Relaxed surfaces of YAl2Ge2 (P-3m1)

Miller indices refer to the conventional cell with roughly a = 4.2 Å, c = 6.7 Å. A slab's termination, or an adsorbate's site, needn't be the most stable one. Unless it was free, the lattice is the bulk crystal's, which may come from another functional.

A (01-11) slab (6 Al, 6 Ge and 3 Y atoms), relaxed in r2SCAN:
15
Lattice="4.2391 0 0 -2.1196 7.6 0 0 0 23.7216" pbc="T T F"
Al 2.12 4.415 8.089
Ge 0 5.619 8.32
Ge 2.12 2.048 8.662
Y 0 0.066 8.858
Al 0 3.219 9.603
Al 0 6.116 10.846
Ge 2.12 7.252 11.678
Y 2.12 1.773 11.861
Ge 0 3.895 12.044
Al 2.12 5.031 12.876
Al 0 0.328 14.119
Y 0 3.48 14.863
Ge 2.12 1.498 15.059
Ge 2.12 5.528 15.401
Al 0 6.731 15.633

A (01-11) slab with N added as an adsorbate (12 Al, 12 Ge, 1 N and 6 Y atoms), relaxed in r2SCAN with the first 16 atoms held:
31
Lattice="2.1196 7.6 0 -8.4783 0 0 0 0 23.7216" pbc="T T F"
Al -6.359 4.415 6.839
Al -2.12 4.415 6.839
Ge -4.239 5.619 7.07
Ge 0 5.619 7.07
Ge -6.359 2.048 7.412
Ge -2.12 2.048 7.412
Y -4.239 0.066 7.608
Y 0 0.066 7.608
Al -4.239 3.219 8.353
Al 0 3.219 8.353
Al -4.239 6.116 9.596
Al 0 6.116 9.596
Ge -6.359 7.252 10.428
Ge -2.12 7.252 10.428
Y -6.359 1.773 10.611
Y -2.12 1.773 10.611
Ge -4.178 3.877 10.812
Ge 0.045 3.918 10.785
Al -6.256 5.039 11.604
Al -2.042 5.044 11.653
Al 0.028 0.265 12.826
N -7.138 1.548 12.759
Al -3.945 0.251 12.936
Y 0.322 3.321 13.598
Y -3.956 3.48 13.666
Ge -1.927 1.486 13.886
Ge -6.126 5.56 14.103
Ge -5.852 1.417 14.237
Ge -1.826 5.42 14.206
Al -3.941 6.624 14.563
Al 0.23 6.732 14.618

A (01-11) slab with N added as an adsorbate (12 Al, 12 Ge, 1 N and 6 Y atoms), relaxed in r2SCAN with the first 16 atoms held:
31
Lattice="2.1196 7.6 0 -8.4783 0 0 0 0 23.7216" pbc="T T F"
Al -6.359 4.415 6.839
Al -2.12 4.415 6.839
Ge -4.239 5.619 7.07
Ge 0 5.619 7.07
Ge -6.359 2.048 7.412
Ge -2.12 2.048 7.412
Y -4.239 0.066 7.608
Y 0 0.066 7.608
Al -4.239 3.219 8.353
Al 0 3.219 8.353
Al -4.239 6.116 9.596
Al 0 6.116 9.596
Ge -6.359 7.252 10.428
Ge -2.12 7.252 10.428
Y -6.359 1.773 10.611
Y -2.12 1.773 10.611
Ge -4.249 3.886 10.791
Ge -0.001 3.887 10.839
Al -2.127 5.034 11.632
Al -6.36 5.02 11.662
Al 0.03 0.244 12.91
Al -4.27 0.291 12.879
Y -4.166 3.427 13.595
Ge -6.361 1.581 13.733
Ge -2.074 1.383 13.845
Y 0 3.616 13.827
Ge -2.306 5.573 14.115
Ge -6.152 5.504 14.176
Al -0.237 6.705 14.73
Al -4.246 6.912 14.679
N 0.737 5.257 15.105

A (01-11) slab (12 Al, 12 Ge and 6 Y atoms), relaxed in r2SCAN with the first 16 atoms held:
30
Lattice="2.1196 7.6 0 -8.4783 0 0 0 0 23.7216" pbc="T T F"
Al -6.359 4.415 6.839
Al -2.12 4.415 6.839
Ge -4.239 5.619 7.07
Ge 0 5.619 7.07
Ge -6.359 2.048 7.412
Ge -2.12 2.048 7.412
Y -4.239 0.066 7.608
Y 0 0.066 7.608
Al -4.239 3.219 8.353
Al 0 3.219 8.353
Al -4.239 6.116 9.596
Al 0 6.116 9.596
Ge -6.359 7.252 10.428
Ge -2.12 7.252 10.428
Y -6.359 1.773 10.611
Y -2.12 1.773 10.611
Ge -4.24 3.898 10.801
Ge -0.002 3.897 10.8
Al -6.363 5.046 11.657
Al -2.12 5.048 11.658
Al -4.24 0.341 12.881
Al -0.002 0.34 12.882
Y -4.241 3.489 13.623
Y -0.001 3.488 13.623
Ge -6.361 1.511 13.831
Ge -2.121 1.51 13.832
Ge -6.362 5.544 14.181
Ge -2.123 5.549 14.185
Al -4.243 6.751 14.431
Al -0.001 6.751 14.427
